Relaxed structures: amorphous Ta65Sc35 oxide

A learned potential made each cell by melting and quenching, and DFT then relaxed it at 0 K.

A cell of the glass, with its volume free (O69Sc11Ta21), relaxed in r2SCAN+rVV10:
101
Lattice="10.9982 0 0 0 10.9982 0 0 0 10.9982" pbc="T T T"
O 5.174 5.013 0.033
O 6.044 7.393 0.027
O 0.419 6.775 0.181
Sc 1.933 5.468 0.333
O 9.819 2.216 0.537
O 5.57 0.877 0.56
O 8.932 4.981 0.572
Ta 10.809 8.705 0.612
O 3.383 2.704 0.663
O 7.058 2.942 0.911
Ta 5.349 9.995 0.878
O 7.27 9.43 1.001
O 3.388 6.61 1.287
Ta 5.317 6.332 1.428
O 9.443 7.525 1.517
O 1.113 1.106 1.601
Ta 10.248 0.728 1.715
O 1.37 8.784 1.704
O 1.266 4.207 1.783
O 3.621 10.786 1.768
Ta 2.984 1.504 2.001
O 10.066 9.832 2.189
Sc 6.5 1.568 2.313
Ta 8.911 5.916 2.354
O 7.111 6.224 2.387
O 4.921 8.3 2.362
O 8.363 0.749 2.489
O 5.055 4.798 2.614
Ta 2.862 8.092 2.589
Sc 8.035 9.72 2.831
O 5.987 10.587 2.884
O 9.662 4.234 2.954
O 4.6 2.119 3.11
Ta 0.388 3.417 3.212
O 10.43 1.697 3.427
O 2.276 6.752 3.646
O 2.075 2.022 3.744
O 7.04 2.72 3.963
O 3.203 9.328 3.956
O 9.507 6.605 4.149
Ta 5.453 3.851 4.171
O 7.063 8.753 4.273
Ta 5.074 9.557 4.367
Sc 8.72 1.569 4.603
O 3.553 3.885 4.712
O 0.753 4.366 4.677
O 4.246 0.231 5.021
O 4.829 7.8 5.133
O 8.573 10.616 5.07
Ta 3.389 1.885 5.228
O 5.975 5.289 5.172
Sc 2.377 5.444 5.185
O 9.925 2.346 5.899
O 5.122 2.653 5.98
Ta 10.023 6.535 5.953
O 0.847 6.592 6.006
Ta 7.869 9.1 6.089
O 5.972 9.893 6.18
O 7.335 7.267 6.343
Ta 5.409 6.675 6.524
O 9.698 8.372 6.539
O 9.38 4.928 6.621
O 2.505 1.767 6.778
O 3.473 6.297 6.785
O 7.583 2.762 7.028
O 1.896 4.444 7.077
Ta 9.394 3.186 7.464
Ta 5.81 3.04 7.748
O 5.707 4.999 7.668
O 1.832 8.171 7.801
Ta 1.815 6.055 8.036
O 7.592 9.535 8.009
Ta 5.673 10.25 8.12
O 10.716 10.69 8.106
O 5.843 1.057 8.154
O 0.086 2.563 8.222
O 5.43 7.652 8.208
O 10.887 6.56 8.293
Sc 10.946 8.73 8.275
O 3.813 9.972 8.323
Sc 2.127 2.873 8.506
O 4.247 2.981 8.926
O 8.928 1.871 9.201
O 9.341 4.339 9.196
Ta 10.793 0.971 9.397
Sc 6.036 6.009 9.44
O 7.873 6.667 9.415
Ta 2.888 8.67 9.405
O 6.783 3.494 9.489
O 1.637 4.694 9.525
O 3.008 6.757 9.551
O 1.572 1.301 9.742
Sc 9.735 6.171 9.955
O 9.676 8.405 9.973
Sc 7.584 8.558 10.045
O 5.999 9.905 9.964
O 1.176 9.118 10.076
Ta 8.459 3.271 10.605
Sc 5.181 2.915 10.796
O 3.858 9.074 10.994
O 10.374 10.72 10.954

A cell of the glass, with its volume free (O69Sc11Ta21), relaxed in r2SCAN+rVV10:
101
Lattice="10.7842 0 0 0 10.7842 0 0 0 10.7842" pbc="T T T"
Ta 3.129 2.436 0.018
O 4.902 3.118 0.054
Ta 1.733 5.801 0.24
O 8.329 3.345 0.351
O 0.996 7.603 0.361
O 1.029 10.06 0.425
Ta 5.279 10.117 0.367
O 6.892 0.752 0.555
Sc 6.498 4.394 0.627
O 8.11 6.005 0.613
O 6.629 8.739 0.578
O 2.451 4.107 0.874
Ta 9.668 4.48 1.113
O 3.942 9.116 1.107
Sc 0.422 1.079 1.161
O 9.251 8.824 1.156
O 3.018 6.695 1.468
O 2.362 1.633 1.734
O 10.705 3.043 1.758
Sc 2.047 8.722 1.869
O 4.881 0.645 2.012
O 5.325 5.269 2.015
O 0.576 5.568 1.989
O 6.491 3.164 2.272
Sc 6.828 1.218 2.676
O 10.325 0.38 2.844
Sc 1.544 3.814 2.895
O 9.11 5.231 2.851
Ta 4.403 6.784 2.915
O 7.617 10.153 2.935
Ta 9.282 9.452 3
O 0.39 8.136 3.111
Ta 3.571 1.121 3.32
O 3.499 3.152 3.312
O 2.318 10.437 3.415
O 6.007 7.513 3.476
Ta 5.369 3.968 3.592
Ta 10.428 6.425 3.631
O 3.164 8.092 3.637
O 8.359 1.846 3.848
O 8.811 7.73 3.757
O 5.453 1.939 4.236
O 4.114 5.497 4.189
O 0.589 2.604 4.384
O 1.052 5.251 4.351
O 4.545 10.448 4.393
O 6.679 4.767 4.618
Ta 9.894 1.432 4.694
Sc 7.347 6.689 4.704
O 9.603 10.172 4.927
Ta 2.986 9.315 5.135
O 3.146 1.596 5.388
O 9.687 6.108 5.456
O 1.29 9.801 5.721
Ta 5.343 0.769 5.92
O 9.258 3.187 5.865
Sc 0.16 4.331 5.899
O 2.775 7.599 6.139
O 6.566 10.235 6.189
O 6.917 1.944 6.326
O 6.658 7.303 6.49
O 2.887 4.376 6.552
O 10.245 0.922 6.667
Ta 10.43 9.738 6.718
O 4.003 10.019 6.66
Ta 2.722 2.467 7.037
O 8.897 8.634 6.974
Ta 7.867 3.282 7.191
O 6.08 4.266 7.156
O 0.691 5.692 7.303
Ta 2.607 6.142 7.321
O 0.849 2.974 7.396
O 4.557 1.686 7.519
Sc 9.758 6.797 7.562
O 8.282 5.231 7.711
O 0.499 8.229 7.673
O 4.475 6.249 7.774
Sc 7.03 9.205 7.777
O 1.976 0.889 7.927
Ta 6.37 6.061 7.935
O 9.233 2.509 8.474
Ta 0.155 1.569 8.641
Sc 3.556 10.414 8.569
O 10.653 10.392 8.654
Sc 5.133 3.477 8.801
O 6.898 2.574 8.907
O 3.152 3.159 8.943
O 7.906 10.682 8.884
O 7.177 7.521 9.048
O 2.44 8.92 9.143
O 5.367 9.754 9.245
O 2.373 6.065 9.282
O 6 5.164 9.638
O 9.699 7.765 9.551
Ta 0.688 8.852 9.708
Ta 8.013 1.393 9.947
O 1.263 2.044 10.147
O 3.844 0.684 10.35
O 10.764 5.038 10.435
O 9.82 1.126 10.455
Ta 8.159 7.752 10.774

A cell of the glass, with its volume free (O69Sc11Ta21), relaxed in r2SCAN+rVV10:
101
Lattice="10.9148 0 0 0 10.9148 0 0 0 10.9148" pbc="T T T"
O 1.709 5.784 0.009
Ta 9.929 0.255 0.052
O 5.738 6.079 0.244
O 8.665 1.489 0.317
O 1.941 2.543 0.366
O 10.362 7.377 0.495
Sc 6.644 1.59 0.646
O 3.562 7.334 0.63
O 4.556 1.626 0.737
Ta 4.123 9.078 0.692
O 3.894 4.544 0.867
Ta 8.713 7.765 1.372
Sc 0.784 8.99 1.357
O 9.537 9.693 1.377
O 0.417 0.38 1.472
Ta 3.264 2.599 1.757
O 6.899 3.265 1.763
Ta 2.447 5.718 1.817
O 5.607 9.209 1.765
O 2.786 9.688 1.804
Sc 5.826 4.958 1.905
O 7.707 6.231 1.975
O 1.369 7.186 2.375
O 1.921 4.117 2.517
O 6.978 0.592 2.565
O 2.833 1.362 3.041
O 4.491 3.54 3.041
O 7.833 8.594 3.004
O 9.51 1.896 3.052
O 3.944 6.214 3.092
O 9.84 7.235 3.242
Ta 10.515 0.389 3.254
O 0.657 9.491 3.362
Ta 6.497 9.903 3.39
Sc 7.749 2.677 3.472
Sc 2.658 10.347 3.872
O 8.967 4.352 3.967
O 6.485 4.888 3.983
Sc 7.844 6.563 3.978
O 4.671 10.133 4.078
Ta 0.523 7.678 4.206
O 5.977 7.643 4.416
O 9.256 10.498 4.441
O 2.559 8.162 4.542
O 0.865 0.767 4.569
O 5.93 2.088 4.758
Ta 5.151 3.797 4.766
Ta 4.233 7.134 4.805
O 0.634 3.244 4.945
O 0.742 5.914 4.975
Ta 10.296 4.604 5.214
O 6.871 10.414 5.254
O 3.069 0.469 5.665
Ta 1.925 2.028 5.705
O 3.453 3.196 5.749
O 10.57 8.321 5.733
O 4.36 5.473 5.762
O 8.957 6.273 5.795
Sc 5.082 0.343 5.853
O 8.254 1.921 6.008
Ta 8.649 0.02 6.179
O 4.208 8.026 6.576
O 6.256 3.856 6.674
O 9.888 4.066 6.966
O 8.392 9.197 7.037
O 10.366 0.056 7.087
Ta 9.412 7.547 7.158
O 5.046 1.828 7.438
O 1.374 2.158 7.447
Sc 4.357 4.098 7.531
Ta 7.054 2.329 7.589
O 7.324 0.402 7.752
O 2.203 9.833 7.806
O 4.95 10.307 7.752
O 7.8 7.319 8.249
O 10.815 8.43 8.221
Ta 3.794 8.681 8.247
O 10.244 6.162 8.422
Ta 0.529 10.204 8.495
O 8.485 2.791 8.691
O 5.227 5.48 8.676
Ta 9.536 4.365 8.823
O 2.865 4.096 8.925
O 2.678 7.28 8.919
Sc 7.371 9.477 9.012
Ta 4.886 0.743 9.193
O 3.133 1.397 9.244
O 5.425 8.1 9.244
Ta 1.696 2.625 9.442
O 6.12 2.271 9.506
O 9.262 10.12 9.546
O 0.373 0.946 9.646
Ta 6.646 6.462 9.591
O 0.066 3.726 9.739
O 8.063 5.168 9.768
Sc 0.675 7.167 9.757
O 3.775 9.973 9.962
Sc 3.678 5.744 10.101
O 0.924 9.308 10.295
O 6.267 10.72 10.267
O 7.647 8 10.731

A cell of the glass, with its volume free (O68Sc12Ta20), relaxed in r2SCAN+rVV10:
100
Lattice="10.8694 0 0 0 10.8694 0 0 0 10.8694" pbc="T T T"
O 6.625 1.692 0.121
O 3.507 2.316 0.062
O 0.96 0.156 0.203
Ta 0.992 5.116 0.253
O 1.279 7.015 0.254
Ta 1.157 8.976 0.382
O 7.833 10.37 0.424
O 0.527 2.926 0.459
Sc 8.631 4.957 0.665
O 6.621 5.152 0.761
Sc 6.058 7.014 0.842
Ta 2.033 1.622 0.877
O 4.874 8.896 0.99
O 8.317 7.118 1.174
O 8.546 3.046 1.379
O 5.283 3.3 1.702
Sc 7.734 1.153 1.796
O 2.178 4.748 1.824
O 10.738 8.831 1.838
O 10.263 5.11 1.88
O 3.046 0.464 2.024
O 2.409 8.831 1.964
Sc 10.194 3.028 2.502
O 9.587 0.994 2.623
Sc 9.751 7.084 2.633
O 1.391 2.181 2.764
O 5.576 7.309 2.838
Ta 4.31 8.9 2.831
O 0.845 6.801 3.247
O 5.41 10.33 3.165
O 6.761 1.807 3.416
Ta 5.49 3.124 3.531
Ta 2.403 5.497 3.504
O 7.865 9.922 3.542
O 6.579 4.839 3.686
O 3.247 7.262 3.714
Ta 1.331 8.708 3.673
O 0.756 10.589 3.702
Ta 2.476 0.962 3.832
Ta 9.653 10.486 3.947
O 4.162 4.857 4.026
O 3.948 2.111 4.091
O 9.139 3.471 4.201
O 10.194 8.579 4.214
O 2.985 9.848 4.212
O 9.224 6.109 4.433
Ta 5.281 6.445 4.683
O 1.33 4.879 4.86
O 5.131 8.526 4.905
Ta 6.437 9.95 4.896
Ta 8.031 4.706 4.981
Sc 0.125 6.404 5.395
O 9.31 0.422 5.519
O 1.69 1.378 5.545
O 1.467 7.972 5.456
O 6.863 6.431 5.625
O 6.159 3.248 5.666
O 5.58 0.467 5.778
O 4.2 6.547 6.248
O 7.389 9.171 6.302
Sc 3.076 8.269 6.636
O 8.276 4.399 6.825
Ta 5.702 1.991 7.002
O 10.225 8.825 7.122
Ta 1.997 0.85 7.326
O 3.8 1.825 7.272
O 10.51 5.934 7.297
O 2.793 10.095 7.317
Sc 9.159 10.673 7.444
O 3.683 4.574 7.639
O 7.234 0.987 7.655
O 0.167 0.497 7.804
Sc 7.093 7.85 7.92
O 1.79 7.497 8.061
O 4.705 8.132 8.088
O 6.281 5.949 8.184
Ta 10.794 7.613 8.308
O 10.242 3.383 8.428
Ta 4.498 6.029 8.45
Ta 9.116 4.809 8.46
O 5.662 2.658 8.836
O 8.79 6.977 8.771
O 8.013 9.589 8.793
O 1.881 1.847 8.99
Sc 3.425 3.173 8.989
O 9.006 1.001 9.385
O 5.411 10.519 9.387
Sc 10.77 1.811 9.49
Ta 7.19 0.417 9.631
O 7.796 4.118 9.729
O 2.01 4.596 9.756
O 10.563 8.727 9.943
Ta 4.548 8.898 9.914
O 4.651 4.588 9.977
O 6.582 8.072 10.074
O 10.17 5.364 10.157
O 2.739 9.317 10.159
O 4.33 6.942 10.27
Sc 8.503 8.596 10.565
Ta 6.017 3.569 10.703

A cell of the glass, with its volume free (O69Sc11Ta21), relaxed in r2SCAN+rVV10:
101
Lattice="11.1711 0 0 0 11.1711 0 0 0 11.1711" pbc="T T T"
Ta 1.054 3.862 0.072
O 7.208 7.29 0.316
Sc 3.401 1.557 0.423
O 5.127 2.581 0.356
Sc 9.311 1.939 0.526
Ta 7.97 5.477 0.456
O 8.171 3.591 0.768
O 3.53 9.275 0.775
O 6.207 9.715 0.766
O 7.484 1.24 1.248
O 1.727 2.366 1.339
O 5.954 4.967 1.312
O 0.195 9.093 1.519
O 0.734 4.99 1.551
O 4.703 0.439 1.721
O 3.401 5.188 1.679
Sc 6.516 2.897 1.767
Ta 4.783 9.765 2.128
O 10.406 2.015 2.257
O 8.688 5.533 2.279
O 5.043 7.744 2.307
O 8.692 10.348 2.441
Ta 5.031 5.975 2.681
O 1.653 7.364 2.757
Ta 1.942 5.539 2.989
O 0.78 11.126 2.987
Ta 1.402 9.299 3.126
Ta 1.012 2.065 3.2
O 3.18 9.782 3.241
Sc 9.864 0.5 3.456
O 8.378 7.688 3.482
O 2.859 1.584 3.728
O 5.883 2.918 3.663
O 1.31 3.828 3.754
Ta 8.019 9.412 3.831
O 6.059 9.713 3.827
O 6.426 5.741 3.864
O 3.72 5.711 4.072
Ta 8.365 5.741 4.137
O 8.171 1.12 4.411
O 9.896 9.853 4.655
O 11.121 1.594 4.755
O 8.11 3.92 4.802
Ta 7.01 2.368 5.04
O 1.539 5.977 5.018
O 1.286 8.966 4.959
O 10.065 5.851 5.069
O 5.499 0.836 5.271
Ta 3.546 1.114 5.376
O 3.812 10.182 5.695
O 7.728 6.751 5.761
O 7.719 9.935 5.806
Sc 3.379 6.169 6.043
Ta 5.752 10.017 6.002
O 1.905 0.422 6.147
Ta 0.249 5.374 6.294
O 3.566 2.628 6.384
O 5.542 8.212 6.539
O 11.011 3.635 6.623
Ta 9.758 9.868 6.562
Ta 2.136 9.598 6.655
Sc 0.221 1.648 6.866
O 5.1 5.581 6.85
O 7.018 2.349 7.04
Ta 6.609 6.628 7.17
O 2.565 7.712 7.164
O 9.219 8.354 7.34
O 0.345 9.881 7.287
O 9.456 0.425 7.359
O 2.2 5.109 7.377
O 5.938 10.849 7.613
O 7.602 5.003 7.769
O 0.028 6.486 7.839
Sc 7.603 0.577 8.218
Sc 2.876 3.297 8.204
O 2.998 10.142 8.23
O 1.418 2.098 8.263
Ta 6.725 3.556 8.664
O 4.898 3.425 8.819
O 7.299 7.528 8.807
Ta 2.071 6.551 8.943
Sc 9.571 7.121 8.941
O 7.424 2.008 9.619
O 3.67 5.917 9.581
O 1.943 8.209 9.848
O 4.893 8.637 9.757
O 7.37 10.389 9.784
O 1.075 5.356 10.007
O 10.214 8.628 9.972
Ta 3.247 9.768 10.093
O 6.633 4.776 10.17
O 4.257 0.247 10.294
Ta 6.654 8.671 10.29
O 2.807 3.32 10.435
O 9.294 5.776 10.411
O 10.732 3.011 10.696
O 1.639 10.763 10.68
Sc 4.617 4.482 10.798
Ta 11.142 9.863 11.026
O 10.009 0.101 11.126
Sc 6.231 0.507 11.154

A cell of the glass, with its volume free (O69Sc11Ta21), relaxed in r2SCAN+rVV10:
101
Lattice="10.9796 0 0 0 10.9796 0 0 0 10.9796" pbc="T T T"
Ta 0.57 5.424 0.114
O 8.066 10.314 0.121
O 5.931 3.558 0.199
O 1.165 7.258 0.281
O 8.933 7.803 0.452
Ta 7.013 8.589 0.599
O 5.449 9.644 0.571
O 5.155 1.123 0.849
O 0.179 9.701 0.847
O 6.199 7.002 1.343
O 0.784 3.94 1.371
O 3.043 2.483 1.635
Ta 10.465 8.111 1.62
Ta 5.061 2.829 1.678
Sc 1.594 0.966 1.803
O 9.281 3.079 1.768
O 4.06 4.5 1.814
O 10.576 6.133 1.818
Ta 4.414 6.457 1.798
O 3.605 8.11 1.926
O 10.549 0.845 1.983
O 3.084 10.575 1.963
Sc 5.667 10.822 2.377
O 6.994 9.214 2.698
O 7.375 1.094 2.78
Ta 2.319 3.976 2.832
Ta 10.01 4.422 2.795
O 2.526 5.92 2.809
O 9.485 8.853 2.921
O 6.306 3.525 3.042
O 8.37 5.326 2.991
Ta 9.203 1.486 3.058
O 1.048 8.488 3.14
O 4.651 1.404 3.501
Ta 2.949 9.107 3.464
O 1.6 2.096 3.602
O 5.167 6.033 3.62
O 0.686 4.655 3.834
O 4.841 9.573 3.921
Ta 6.813 5.167 4.119
O 9.644 3.07 4.246
O 3.354 3.641 4.435
O 9.681 0.246 4.455
Sc 1.302 6.635 4.46
O 2.422 10.711 4.52
O 3.21 7.625 4.603
Ta 6.588 9.086 4.631
Sc 10.494 9.308 4.601
O 10.194 6.96 4.71
Ta 3.019 1.53 4.774
Sc 6.169 2.128 4.76
O 7.101 7.081 4.77
O 6.831 10.869 5.092
O 5.881 4.223 5.439
Sc 4.063 5.604 5.409
O 8.516 8.929 5.548
O 8.364 5.083 5.58
O 7.831 2.126 5.753
O 0.974 8.324 5.77
Ta 8.781 6.979 5.933
O 2.196 5.623 5.993
O 4.633 1.748 6.074
Sc 8.57 0.226 6.232
Ta 9.217 3.424 6.446
O 2.233 1.537 6.538
O 5.762 8.76 6.46
O 10.488 10.149 6.701
O 9.965 1.719 6.938
O 10.783 4.322 6.946
O 4.894 6.18 7.166
Sc 0.589 0.754 7.413
O 10.035 7.18 7.46
Ta 0.451 8.58 7.547
O 7.602 6.971 7.585
Sc 1.474 5.061 7.711
Ta 3.976 2.226 7.851
Ta 5.771 7.611 7.902
O 8.219 3.679 7.994
O 2.685 3.51 8.111
O 1.54 10.101 8.249
O 7.911 10.934 8.198
O 1.756 7.27 8.264
O 5.49 3.234 8.432
O 4.28 8.117 9.002
O 3.971 0.849 9.052
O 10.502 8.876 9.338
O 10.549 0.617 9.429
Sc 8.738 6.95 9.375
Ta 6.981 3.711 9.521
O 6.888 8.099 9.726
Ta 8.648 0.475 9.767
O 1.95 5.35 9.815
O 7.379 5.465 9.811
Ta 2.785 7.351 9.925
O 10.124 5.491 9.974
Ta 0.838 10.183 10.141
O 8.013 2.175 10.161
O 2.529 9.197 10.452
O 1.856 0.696 10.788
O 4.003 6.31 10.919
Sc 3.848 10.825 10.872
